Relaxed point defects in CaSnGeO5 (C2/c)

Each is one defect in a periodic cell, named by the atoms that it adds and removes. Nearby atoms may have rearranged, and its site needn't be the most stable one. Unless it was free, the lattice is the bulk crystal's, which may come from another functional.

Ca in place of one Ge atom (Ca11Ge9O50Sn10, charge -1, atomic moments summing to 0.9 μB), loosely relaxed in r2SCAN:
80
Lattice="6.288 4.5484 -6.664 7.2892 4.5484 6.6601 10.1829 -4.5484 -0.0029" pbc="T T T"
O 13.526 1.913 -5.933
Ge 12.345 2.863 -5.009
O 8.983 3.774 -4.96
Ca 8.893 1.527 -4.944
Ca 15.74 1.583 -4.89
O 11.162 1.775 -4.269
O 18.036 1.906 -4.107
O 13.097 3.875 -3.769
O 6.305 4.029 -3.807
Sn 11.534 -0.08 -3.387
O 13.601 0.158 -3.387
Sn 15.076 4.535 -3.314
Sn 8.264 4.555 -3.305
O 6.805 0.587 -2.878
O 10.241 5.037 -2.769
O 15.651 2.731 -2.704
O 12.049 -1.933 -2.577
O 8.703 2.644 -2.549
Ca 14 1.673 -1.859
Ca 17.691 3.042 -1.792
Ge 10.923 -2.936 -1.661
Ca 14.323 -1.527 -1.696
O 11.104 0.82 -1.672
Ge 7.523 1.655 -1.673
O 14.246 5.319 -1.661
O 4.076 0.783 -1.637
O 17.763 0.768 -1.631
Ge 10.889 6.236 -1.639
Ca 10.739 3.106 -1.331
O 19.881 2.728 -0.857
O 9.764 -1.884 -0.84
O 6.355 2.589 -0.76
O 8.306 0.494 -0.602
O 12.854 2.838 -0.558
O 14.973 0.338 -0.454
O 18.414 5.056 -0.517
O 1.451 0.536 -0.444
O 11.516 5.285 -0.284
Sn 10.231 -0.006 -0.053
Sn 20.383 4.593 -0.059
Sn 3.407 -0.001 0.039
Sn 16.883 -0.017 -0.024
Sn 13.52 4.595 0.047
O 12.166 -0.569 0.439
O 8.746 3.934 0.44
O 22.314 4.033 0.485
O 15.522 4.064 0.508
O 5.359 -0.492 0.552
O 3.881 1.875 0.835
O 10.592 1.882 0.8
O 17.435 1.876 0.808
O 14.005 6.497 0.788
Ca 12.915 1.562 1.482
Ca 9.569 5.981 1.477
Ge 12.889 -1.639 1.645
O 9.46 -0.713 1.598
Ge 16.236 2.888 1.611
O 19.629 3.714 1.591
Ge 9.42 2.868 1.698
O 6.192 3.723 1.723
Ge 12.833 7.482 1.689
Ca 6.053 1.479 1.785
O 12.893 3.817 1.773
O 15.088 1.885 2.511
O 8.268 1.865 2.578
O 11.685 6.469 2.578
O 13.585 -0.5 2.802
O 10.159 4.025 2.82
O 16.892 3.976 2.87
Sn 15.545 -0.009 3.3
Sn 12.118 4.566 3.384
O 10.725 0.667 3.77
O 17.485 0.459 3.882
O 5.777 2.636 4.116
O 12.615 2.738 4.258
O 14.828 0.799 4.947
Ca 14.885 3.051 4.862
Ge 11.428 1.683 5.023
Ca 7.991 3.009 5.071
O 10.244 2.649 5.928

Ca in place of one Sn atom (Ca11Ge10O50Sn9, charge -2), loosely relaxed in r2SCAN:
80
Lattice="6.288 4.5484 -6.664 7.2892 4.5484 6.6601 10.1829 -4.5484 -0.0029" pbc="T T T"
O 13.517 1.87 -5.879
O 9.116 3.65 -5.108
Ge 12.345 2.894 -5.026
Ca 15.735 1.487 -4.896
Ca 8.854 1.534 -4.747
O 17.896 2.065 -4.156
O 11.202 1.877 -4.131
O 13.047 3.973 -3.805
O 6.042 3.943 -3.741
Sn 11.652 0 -3.319
Ca 8.236 4.55 -3.335
O 13.607 0.579 -2.871
O 10.431 5.153 -2.928
O 6.78 0.52 -2.823
O 12.12 -1.882 -2.531
O 8.757 2.487 -2.517
O 15.451 2.674 -2.541
Ca 14.458 -1.499 -1.861
Ca 17.799 3.016 -1.926
Ca 10.916 3.063 -1.773
Ge 10.937 -2.877 -1.661
O 4.124 0.793 -1.696
O 14.29 5.332 -1.676
Ge 10.977 6.216 -1.664
Ca 7.466 -1.507 -1.589
O 10.969 0.793 -1.646
O 17.539 0.901 -1.566
Ge 7.528 1.63 -1.632
Ge 14.306 1.658 -1.649
O 9.748 -1.882 -0.811
O 6.356 2.641 -0.77
O 19.939 2.64 -0.808
O 13.135 2.68 -0.794
O 18.403 5.047 -0.569
O 1.446 0.55 -0.482
O 8.223 0.479 -0.474
O 14.918 0.534 -0.425
O 11.632 5.111 -0.435
Sn 3.428 -0.016 -0.036
Sn 10.182 0.001 -0.004
Sn 16.937 0.02 0.026
Sn 20.348 4.533 -0.022
Sn 13.593 4.566 0.009
O 5.446 -0.531 0.413
O 22.31 3.991 0.424
O 12.142 -0.477 0.465
O 8.736 4.002 0.478
O 15.539 4.054 0.557
O 3.826 1.91 0.766
O 10.617 1.885 0.803
O 14.004 6.46 0.792
O 17.425 1.854 0.978
Ge 12.838 -1.626 1.624
O 9.397 -0.791 1.638
Ca 12.9 1.51 1.579
Ca 9.46 6.035 1.603
Ge 9.429 2.881 1.654
Ge 16.258 2.927 1.718
O 6.06 3.76 1.69
O 12.866 3.755 1.656
O 19.652 3.766 1.663
Ge 12.784 7.431 1.652
Ca 5.91 1.503 1.849
O 8.247 1.885 2.524
O 11.625 6.359 2.47
O 15.062 1.931 2.571
O 13.587 -0.515 2.813
O 10.154 3.996 2.824
O 16.972 4.018 2.916
Sn 8.714 0.002 3.31
Sn 15.538 0.042 3.336
Sn 12.118 4.509 3.317
O 10.683 0.533 3.735
O 17.502 0.557 3.829
O 12.593 2.62 4.08
O 5.848 2.739 4.183
Ge 11.397 1.624 4.932
O 14.788 0.796 4.995
Ca 8.014 3.064 5.05
O 10.231 2.699 5.672

Ca in place of one Sn atom (Ca11Ge10O50Sn9, charge -1, atomic moments summing to 0.8 μB), loosely relaxed in r2SCAN:
80
Lattice="6.288 4.5484 -6.664 7.2892 4.5484 6.6601 10.1829 -4.5484 -0.0029" pbc="T T T"
O 13.491 1.893 -5.913
O 8.955 3.629 -5.174
Ge 12.34 2.879 -4.999
Ca 15.717 1.508 -4.938
Ca 8.807 1.459 -4.674
O 11.155 1.867 -4.152
O 17.875 2.045 -4.165
O 13.067 3.919 -3.758
O 6.033 3.97 -3.731
Sn 11.641 -0.004 -3.332
Ca 8.237 4.548 -3.339
O 6.819 0.552 -2.875
O 13.586 0.632 -2.915
O 10.439 5.128 -2.941
O 12.123 -1.885 -2.558
O 8.779 2.506 -2.508
O 15.497 2.683 -2.521
Ca 14.486 -1.461 -1.969
Ca 17.848 3.096 -2.001
Ge 10.941 -2.875 -1.684
Ca 7.524 -1.51 -1.652
O 4.181 0.831 -1.697
O 10.958 0.777 -1.655
Ge 14.314 1.671 -1.673
Ca 10.936 3.043 -1.733
O 14.303 5.331 -1.661
Ge 10.967 6.194 -1.658
Ge 7.544 1.631 -1.639
O 17.701 0.923 -1.505
O 9.766 -1.896 -0.792
O 19.935 2.629 -0.811
O 6.367 2.683 -0.843
O 13.163 2.656 -0.759
O 18.402 5.034 -0.592
O 8.213 0.467 -0.484
O 14.991 0.492 -0.54
O 1.474 0.555 -0.513
O 11.627 5.088 -0.436
Sn 3.44 0.031 -0.061
Sn 10.182 0.002 -0.004
Sn 20.347 4.537 -0.027
Sn 13.596 4.56 0.014
Sn 16.927 -0.027 0.05
O 22.317 4.009 0.421
O 5.374 -0.491 0.53
O 12.152 -0.465 0.476
O 8.709 3.997 0.508
O 15.54 4.068 0.58
O 3.815 1.868 0.838
O 10.598 1.899 0.785
O 14.008 6.469 0.797
O 17.409 1.825 0.926
Ge 12.821 -1.628 1.631
O 9.408 -0.774 1.647
Ca 12.84 1.513 1.643
O 19.64 3.769 1.649
Ca 9.462 6.038 1.596
Ge 12.793 7.451 1.648
Ge 9.424 2.879 1.676
Ge 16.247 2.894 1.695
O 6.001 3.723 1.69
O 12.869 3.755 1.662
Ca 5.88 1.466 1.958
O 15.047 1.89 2.531
O 11.632 6.379 2.46
O 8.242 1.888 2.55
O 10.168 4.001 2.829
O 13.547 -0.55 2.867
O 16.963 3.95 2.929
Sn 8.725 0.006 3.324
Sn 15.521 0.019 3.341
Sn 12.134 4.533 3.311
O 10.691 0.604 3.722
O 17.487 0.551 3.823
O 12.609 2.662 4.12
O 5.839 2.719 4.193
O 14.785 0.796 4.989
Ge 11.409 1.658 4.956
Ca 8.008 3.062 5.058
O 10.246 2.728 5.724

Ge in place of one O atom (Ca10Ge11O49Sn10, charge +2), loosely relaxed in r2SCAN:
80
Lattice="6.288 4.5484 -6.664 7.2892 4.5484 6.6601 10.1829 -4.5484 -0.0029" pbc="T T T"
O 13.482 1.929 -5.935
O 8.541 4.08 -5.222
Ca 8.929 1.522 -4.986
Ge 12.351 2.891 -4.98
Ca 15.112 1.478 -4.4
O 11.13 1.928 -4.147
O 13.141 3.922 -3.785
O 6.307 4.054 -3.801
Sn 11.651 0.044 -3.361
Sn 8.296 4.574 -3.218
O 6.845 0.554 -2.896
O 13.621 0.629 -2.795
O 10.26 5.028 -2.846
O 12.14 -1.871 -2.666
O 8.697 2.662 -2.623
O 15.483 2.685 -2.407
O 4.214 0.849 -1.715
O 17.677 0.888 -1.667
Ge 7.525 1.653 -1.689
O 14.319 5.352 -1.68
Ge 10.949 6.2 -1.666
O 10.987 0.736 -1.637
Ge 14.293 1.696 -1.528
Ca 10.873 2.989 -1.495
Ca 14.131 -1.469 -1.297
Ca 17.576 3.132 -1.336
O 9.759 -1.9 -0.955
O 1.532 0.508 -0.851
O 6.365 2.711 -0.871
O 19.962 2.654 -0.788
O 13.102 2.682 -0.716
O 8.282 0.543 -0.529
O 11.637 5.106 -0.466
O 18.467 5.126 -0.461
O 15.014 0.582 -0.37
Sn 3.574 0.002 -0.088
Sn 20.428 4.565 -0.059
Sn 10.221 -0.101 0.017
Sn 6.826 4.539 0.002
Sn 13.603 4.586 0.003
O 8.816 3.98 0.4
O 15.596 4.009 0.446
O 12.147 -0.703 0.512
O 22.441 4.066 0.54
O 5.393 -0.471 0.572
Ge 10.961 -3.826 0.836
O 10.651 1.829 0.791
O 3.801 1.854 0.806
O 17.443 1.901 0.794
O 14.065 6.44 0.851
Ca 12.878 1.452 1.625
Ge 9.497 2.878 1.62
O 6.109 3.725 1.638
Ca 9.523 6.098 1.593
O 9.499 -0.907 1.706
Ge 16.252 2.893 1.669
O 12.888 3.749 1.651
O 19.776 3.849 1.66
Ge 12.869 7.409 1.717
Ca 6.032 1.504 1.798
Ge 12.716 -1.82 1.873
O 8.323 1.874 2.506
O 15.079 1.911 2.542
O 11.669 6.404 2.476
O 13.58 -0.528 2.803
O 16.994 4.018 2.82
O 10.162 3.97 2.858
Sn 8.793 0.001 3.333
Sn 15.497 -0.018 3.26
Sn 12.163 4.553 3.287
O 17.495 0.55 3.597
O 10.722 0.531 3.872
O 5.808 2.633 4.073
O 12.605 2.69 4.149
Ca 8.158 3.021 4.639
Ge 18.148 1.727 4.706
Ca 14.842 3.047 4.926
O 14.92 0.77 4.977
Ge 11.461 1.665 5.009
O 10.308 2.67 5.937

Ge in place of one O atom (Ca10Ge11O49Sn10, charge +4), loosely relaxed in r2SCAN:
80
Lattice="6.288 4.5484 -6.664 7.2892 4.5484 6.6601 10.1829 -4.5484 -0.0029" pbc="T T T"
O 13.461 1.881 -5.899
Ge 12.291 2.865 -5.012
O 8.885 3.833 -5.012
Ca 15.386 1.359 -4.748
O 11.147 1.895 -4.086
O 6.257 3.933 -3.808
O 13.126 3.916 -3.836
Sn 11.592 -0.025 -3.36
Sn 15.031 4.468 -3.338
Sn 8.239 4.389 -3.247
O 13.628 0.579 -3.009
O 6.783 0.48 -2.752
O 10.139 5.068 -2.845
O 12.105 -1.909 -2.571
O 8.712 2.598 -2.419
O 15.426 2.562 -2.448
Ca 4.32 2.984 -2.196
Ge 10.937 -2.902 -1.676
O 4.087 0.812 -1.706
O 17.556 0.794 -1.726
Ge 14.153 1.591 -1.661
Ca 10.939 3.019 -1.664
O 14.44 5.29 -1.673
Ge 10.854 6.201 -1.675
Ca 7.471 -1.536 -1.596
O 11.131 0.743 -1.606
Ge 7.519 1.575 -1.598
Ca 17.433 3.037 -1.123
O 9.75 -1.873 -0.858
O 6.338 2.633 -0.789
O 19.843 2.636 -0.821
O 13.118 2.608 -0.691
O 11.664 5.076 -0.574
O 14.719 0.245 -0.468
O 1.428 0.498 -0.524
O 8.242 0.481 -0.397
O 18.337 5.131 -0.388
Sn 10.191 -0.028 -0.065
Sn 3.372 0.067 -0.019
Sn 6.836 4.462 -0.022
Sn 20.313 4.496 0.01
Sn 13.611 4.559 -0.04
O 15.586 3.902 0.421
O 5.304 -0.509 0.532
O 22.291 4.032 0.498
O 8.702 3.983 0.558
O 14.089 6.467 0.669
O 12.153 -0.566 0.76
O 10.61 1.84 0.781
O 3.896 1.922 0.806
Ge 14.05 -0.895 0.94
O 17.308 1.769 0.865
Ca 16.355 6.067 1.446
O 15.886 -0.759 1.545
O 19.576 3.707 1.648
Ge 12.902 7.407 1.556
Ge 9.458 2.831 1.678
Ge 16.2 2.885 1.747
O 12.936 3.885 1.669
O 9.781 -0.901 1.765
Ca 6.013 1.408 1.82
Ca 12.76 1.74 1.787
Ca 9.422 5.999 1.763
O 11.722 6.402 2.429
Ge 11.686 -1.231 2.495
O 8.293 1.804 2.532
O 13.615 -0.389 2.639
O 15.045 1.904 2.628
O 10.191 3.933 2.844
O 16.927 4.059 2.839
Sn 12.135 4.538 3.339
Sn 15.552 0.047 3.439
O 10.85 0.365 3.772
O 17.501 0.529 3.772
O 12.563 2.607 4.052
O 5.736 2.652 4.07
O 14.672 0.763 5.018
Ge 11.438 1.63 4.989
Ca 8.064 3.015 4.972
O 10.269 2.655 5.832

Ge in place of one O atom (Ca10Ge11O49Sn10, charge +6), loosely relaxed in r2SCAN:
80
Lattice="6.288 4.5484 -6.664 7.2892 4.5484 6.6601 10.1829 -4.5484 -0.0029" pbc="T T T"
O 13.559 1.862 -5.921
Ca 15.806 1.35 -5.367
Ge 12.332 2.823 -5.092
O 8.919 3.787 -4.968
O 11.179 1.861 -4.176
O 6.251 4.039 -3.901
O 13.024 3.869 -3.804
Sn 11.641 -0.014 -3.365
Sn 14.906 4.353 -3.278
Sn 8.198 4.33 -3.217
O 13.601 0.536 -2.947
O 10.06 5.145 -2.903
O 6.743 0.456 -2.683
O 12.111 -1.855 -2.491
O 8.693 2.547 -2.428
O 15.464 2.556 -2.418
Ca 14.486 -1.543 -2.165
Ca 11.063 3.115 -2.025
Ge 10.997 -2.928 -1.677
O 17.544 0.728 -1.665
O 3.995 0.823 -1.67
O 11.047 0.88 -1.674
Ge 14.169 1.587 -1.677
Ge 10.791 6.223 -1.693
Ge 7.503 1.566 -1.56
O 14.462 5.293 -1.637
Ca 17.426 2.991 -1.112
O 9.713 -1.957 -0.86
O 19.792 2.614 -0.792
O 13.103 2.679 -0.792
O 6.311 2.599 -0.721
O 11.604 5.077 -0.621
O 14.668 0.314 -0.363
O 1.36 0.563 -0.365
Sn 10.161 -0.077 -0.263
O 8.246 0.479 -0.348
O 18.315 5.13 -0.348
Sn 3.358 0.062 0.034
Sn 20.302 4.469 0.039
Sn 13.547 4.624 -0.047
Sn 6.849 4.393 0.059
O 22.297 3.902 0.363
O 12.079 -0.63 0.543
O 5.34 -0.535 0.47
O 15.494 3.724 0.502
O 8.736 3.752 0.571
O 14.097 6.466 0.709
O 17.392 1.685 0.923
O 3.849 1.906 0.895
Ge 13.91 -0.921 0.953
O 10.846 1.512 1.266
Ca 13.341 1.982 1.464
Ca 16.34 6.031 1.48
O 15.724 -0.734 1.62
O 12.801 3.992 1.647
Ca 9.559 5.934 1.589
Ge 12.883 7.402 1.576
O 19.592 3.651 1.664
O 9.877 -0.876 1.811
Ca 5.984 1.406 1.82
Ge 9.518 2.724 1.798
Ge 16.34 2.852 1.803
Ge 11.465 -0.033 2.226
O 8.309 1.672 2.534
O 11.729 6.423 2.492
O 13.288 -0.19 2.567
O 15.206 1.915 2.776
O 10.166 3.929 2.885
O 16.98 4.081 2.865
Sn 12.096 4.532 3.401
Sn 15.619 0.046 3.522
O 17.566 0.451 3.835
O 10.802 0.346 3.879
O 12.552 2.577 4.003
O 5.706 2.639 4.06
O 14.565 0.707 4.996
Ge 11.471 1.672 5.049
Ca 14.698 2.972 5.049
Ca 8.035 3.003 5.087
O 10.263 2.671 5.847

Ge in place of one O atom (Ca10Ge11O49Sn10, charge -2), loosely relaxed in r2SCAN:
80
Lattice="6.288 4.5484 -6.664 7.2892 4.5484 6.6601 10.1829 -4.5484 -0.0029" pbc="T T T"
O 13.518 1.897 -5.89
Ge 12.333 2.894 -5.019
O 8.982 3.736 -5.01
Ca 15.669 1.532 -4.839
O 17.982 1.835 -4.153
O 11.16 1.875 -4.193
O 13.069 4.123 -3.997
O 6.268 3.971 -3.761
Sn 11.559 -0.029 -3.391
Sn 8.268 4.524 -3.354
Sn 14.992 4.561 -3.332
O 13.538 0.633 -3.001
O 6.813 0.457 -2.875
O 10.231 4.995 -2.763
O 8.649 2.582 -2.616
O 15.424 2.674 -2.649
O 12.096 -1.851 -2.476
Ca 14.381 -1.484 -1.904
O 4.114 0.784 -1.702
O 10.851 0.756 -1.691
O 17.801 0.751 -1.678
Ge 7.498 1.598 -1.707
Ge 14.138 1.763 -1.722
O 14.322 5.378 -1.665
Ge 10.939 -2.89 -1.635
Ca 17.619 2.985 -1.569
Ge 10.89 6.193 -1.641
Ca 10.681 3.025 -1.443
O 12.912 3.021 -1.3
O 9.72 -1.911 -0.806
O 6.344 2.586 -0.817
O 19.879 2.651 -0.799
O 8.201 0.537 -0.47
O 1.481 0.583 -0.419
O 18.363 5.067 -0.428
O 11.549 5.224 -0.296
Sn 3.413 0.009 -0.006
Sn 10.168 -0.042 -0.012
Sn 13.542 4.508 -0.037
Sn 20.362 4.533 0.025
Sn 6.831 4.555 0.027
Ge 14.677 0.781 0.249
O 8.815 3.881 0.338
O 5.347 -0.61 0.382
O 22.37 4.04 0.497
O 15.507 4.091 0.464
O 12.027 -0.59 0.617
O 10.639 1.853 0.811
O 17.635 1.91 0.847
O 14.019 6.427 0.784
O 3.9 1.839 0.856
Ca 6.196 1.497 1.441
Ca 9.616 6.034 1.444
Ge 16.116 2.707 1.504
O 12.842 3.659 1.642
Ge 12.893 -1.691 1.679
O 9.424 -0.765 1.659
Ge 9.46 2.88 1.656
O 19.773 3.716 1.697
Ca 16.236 5.979 1.677
Ge 12.88 7.448 1.655
O 6.365 3.682 1.84
Ca 12.604 1.385 2.109
O 8.326 1.894 2.555
O 16.984 3.965 2.624
O 11.734 6.44 2.56
O 10.191 4.053 2.757
O 15.252 1.969 2.938
O 13.597 -0.679 2.962
Sn 12.146 4.521 3.303
Sn 15.587 -0.032 3.363
O 10.737 0.551 3.803
O 17.529 0.449 3.963
O 5.804 2.649 4.238
O 12.536 2.64 4.173
O 14.745 0.706 5.018
Ca 14.812 2.961 5.014
Ge 11.369 1.635 5.067
Ca 7.95 3.047 5.143
O 10.196 2.673 5.863

Ge in place of one O atom (Ca10Ge11O49Sn10, charge +3, atomic moments summing to 0.8 μB), loosely relaxed in r2SCAN:
80
Lattice="6.288 4.5484 -6.664 7.2892 4.5484 6.6601 10.1829 -4.5484 -0.0029" pbc="T T T"
O 13.474 1.874 -5.917
Ge 12.306 2.854 -5.019
O 8.847 3.752 -5.013
Ca 15.39 1.379 -4.742
O 11.152 1.887 -4.1
O 13.127 3.907 -3.837
O 6.259 3.954 -3.796
Sn 11.606 -0.014 -3.351
Sn 8.271 4.373 -3.252
Sn 15.029 4.509 -3.341
O 13.632 0.632 -2.99
O 6.781 0.477 -2.764
O 10.181 5.004 -2.808
O 12.093 -1.914 -2.589
O 15.473 2.641 -2.508
O 8.713 2.578 -2.411
Ca 14.507 -1.49 -2.177
Ge 10.921 -2.907 -1.691
O 4.106 0.849 -1.653
O 17.655 0.809 -1.736
Ge 14.238 1.673 -1.681
O 14.389 5.302 -1.673
Ge 10.848 6.183 -1.656
O 11.089 0.733 -1.606
Ge 7.498 1.576 -1.597
Ca 10.928 3.001 -1.615
Ca 17.447 3.037 -1.153
O 9.726 -1.876 -0.889
O 19.842 2.636 -0.815
O 6.321 2.659 -0.83
O 13.12 2.645 -0.736
O 1.428 0.502 -0.535
O 14.999 0.522 -0.538
O 11.641 5.094 -0.51
O 8.211 0.474 -0.399
O 18.345 5.13 -0.402
Sn 10.159 -0.037 -0.053
Sn 3.367 0.051 0.014
Sn 6.815 4.496 -0.042
Sn 20.327 4.499 -0.006
Sn 13.595 4.563 -0.023
O 15.577 3.898 0.417
O 5.314 -0.546 0.509
O 22.304 4.029 0.498
O 8.695 4.006 0.551
O 14.086 6.458 0.696
Ge 14.029 -1.09 0.842
O 12.026 -0.591 0.772
O 10.59 1.865 0.771
O 17.36 1.798 0.871
O 3.758 1.698 1.187
Ca 16.36 6.034 1.445
O 5.751 3.725 1.538
Ge 12.908 7.416 1.577
Ca 12.803 1.693 1.703
Ge 9.45 2.863 1.677
Ge 16.215 2.877 1.733
O 19.618 3.734 1.658
O 12.904 3.87 1.68
O 9.698 -0.887 1.755
Ca 9.433 6.022 1.752
Ca 5.988 1.379 1.901
Ge 11.696 -1.248 2.484
O 8.289 1.842 2.547
O 11.728 6.419 2.463
O 13.61 -0.44 2.555
O 15.055 1.901 2.612
O 16.941 4.058 2.82
O 10.177 3.964 2.859
Sn 15.525 0.012 3.376
Sn 12.122 4.549 3.364
O 10.829 0.402 3.769
O 17.475 0.515 3.773
O 12.564 2.614 4.046
O 5.724 2.633 4.086
O 14.664 0.733 4.976
Ge 11.438 1.637 4.981
Ca 8.048 3.026 4.974
Ca 14.759 2.992 5.035
O 10.264 2.656 5.826

Ge in place of one O atom (Ca10Ge11O49Sn10, charge +1, atomic moments summing to 0.7 μB), loosely relaxed in r2SCAN:
80
Lattice="6.288 4.5484 -6.664 7.2892 4.5484 6.6601 10.1829 -4.5484 -0.0029" pbc="T T T"
O 13.462 1.904 -5.928
O 8.736 4.098 -5.196
Ca 8.904 1.584 -4.974
Ge 12.347 2.899 -4.993
Ca 15.117 1.385 -4.469
O 11.119 1.954 -4.157
O 13.143 3.938 -3.807
O 6.077 3.703 -3.499
Sn 11.59 0.049 -3.343
Sn 8.15 4.508 -3.148
O 6.852 0.527 -2.899
O 13.584 0.624 -2.833
O 10.168 5.039 -2.823
O 12.116 -1.868 -2.659
O 8.693 2.628 -2.597
O 15.472 2.64 -2.447
Ge 10.9 -2.829 -1.834
O 4.251 0.816 -1.79
Ca 14.411 -1.486 -1.726
O 10.875 0.808 -1.686
Ge 7.532 1.606 -1.672
O 14.363 5.328 -1.695
Ge 10.886 6.192 -1.67
O 17.648 0.888 -1.57
Ge 14.276 1.663 -1.55
Ca 10.873 3.037 -1.553
Ca 17.531 3.123 -1.289
O 9.762 -1.859 -0.933
O 19.901 2.642 -0.78
O 6.444 2.656 -0.761
O 1.599 0.636 -0.673
O 13.105 2.679 -0.75
O 8.266 0.497 -0.5
O 11.641 5.087 -0.509
O 18.424 5.132 -0.465
O 15.006 0.535 -0.408
Sn 3.634 0.042 -0.129
Sn 10.229 -0.056 -0.003
Sn 20.365 4.534 -0.03
Sn 13.6 4.593 -0.034
Sn 6.802 4.537 0.063
O 12.256 -0.44 0.316
O 5.458 -0.47 0.509
O 8.8 4.015 0.464
O 15.583 4.018 0.454
O 4.046 1.974 0.587
O 22.284 4.049 0.618
O 10.641 1.855 0.794
O 14.041 6.491 0.778
O 17.399 1.909 0.863
Ge 11.309 -3.52 1.174
Ge 12.903 -1.688 1.47
Ca 12.89 1.473 1.61
Ge 9.481 2.877 1.647
O 12.935 3.735 1.614
O 9.568 -0.922 1.69
Ca 6.095 1.522 1.739
Ge 16.215 2.923 1.711
O 6.146 3.748 1.715
O 19.627 3.831 1.662
Ca 9.44 6.08 1.667
Ge 12.814 7.391 1.702
O 11.613 6.283 2.35
O 8.322 1.855 2.523
O 15.071 1.899 2.579
O 13.585 -0.591 2.721
O 10.167 3.932 2.892
O 16.918 4.07 2.854
Sn 12.17 4.502 3.236
Sn 8.808 -0.027 3.306
Sn 15.49 -0.031 3.314
O 17.496 0.507 3.767
O 10.728 0.5 3.855
O 5.784 2.628 4.117
O 12.614 2.646 4.1
Ca 8.125 3.017 4.811
O 14.816 0.749 4.984
Ge 11.447 1.66 4.978
Ca 14.835 3.02 4.959
O 10.319 2.705 5.883

Ge in place of one O atom (Ca10Ge11O49Sn10, charge +5, atomic moments summing to 0.7 μB), loosely relaxed in r2SCAN:
80
Lattice="6.288 4.5484 -6.664 7.2892 4.5484 6.6601 10.1829 -4.5484 -0.0029" pbc="T T T"
O 13.532 1.858 -5.891
Ca 15.748 1.347 -5.361
Ge 12.324 2.823 -5.036
O 8.917 3.806 -4.991
O 11.16 1.864 -4.122
O 6.268 4.026 -3.919
O 13.08 3.87 -3.793
Sn 11.601 -0.033 -3.356
Sn 14.977 4.409 -3.321
Sn 8.227 4.357 -3.235
O 13.591 0.542 -2.949
O 10.119 5.105 -2.874
O 6.75 0.488 -2.732
O 12.111 -1.903 -2.552
O 8.707 2.573 -2.415
O 15.459 2.594 -2.39
Ca 14.488 -1.542 -2.207
Ca 11 3.042 -1.79
Ge 10.962 -2.897 -1.67
O 4.028 0.819 -1.692
O 17.565 0.794 -1.722
Ge 14.174 1.591 -1.68
O 14.469 5.291 -1.661
Ge 10.83 6.204 -1.662
Ca 7.469 -1.523 -1.644
O 11.089 0.774 -1.629
Ge 7.496 1.577 -1.58
Ca 17.412 3.032 -1.059
O 9.771 -1.89 -0.784
O 19.815 2.624 -0.8
O 6.306 2.654 -0.817
O 13.136 2.616 -0.698
O 11.66 5.063 -0.595
O 14.727 0.261 -0.427
O 8.218 0.467 -0.387
O 1.374 0.554 -0.408
O 18.34 5.143 -0.387
Sn 10.17 0.024 -0.088
Sn 3.369 0.055 0.003
Sn 6.81 4.456 -0.013
Sn 20.309 4.484 0.024
Sn 13.618 4.569 -0.039
O 22.294 3.904 0.363
O 5.323 -0.539 0.522
O 15.591 3.893 0.47
O 8.659 3.94 0.574
O 12.16 -0.493 0.749
O 14.109 6.46 0.686
O 10.617 1.817 0.84
O 17.309 1.742 0.893
O 3.851 1.909 0.853
Ge 14.048 -0.909 0.95
Ca 16.35 6.045 1.482
O 15.844 -0.772 1.582
O 19.552 3.692 1.645
Ge 12.901 7.393 1.552
Ca 12.844 1.828 1.661
Ge 9.434 2.809 1.701
O 12.917 3.946 1.674
Ca 9.453 5.982 1.69
O 9.853 -0.9 1.799
Ge 16.211 2.863 1.78
Ca 5.949 1.375 1.905
O 11.721 6.422 2.449
Ge 11.665 -0.878 2.515
O 8.282 1.738 2.523
O 15.039 1.865 2.627
O 13.542 -0.416 2.68
O 10.167 3.939 2.841
O 16.921 4.003 2.915
Sn 12.1 4.549 3.356
Sn 15.562 0.039 3.477
O 10.881 0.358 3.767
O 17.503 0.513 3.825
O 12.565 2.608 4.015
O 5.719 2.647 4.082
O 14.651 0.769 5.027
Ge 11.47 1.661 5.003
Ca 8.032 3.006 5.035
O 10.267 2.664 5.813
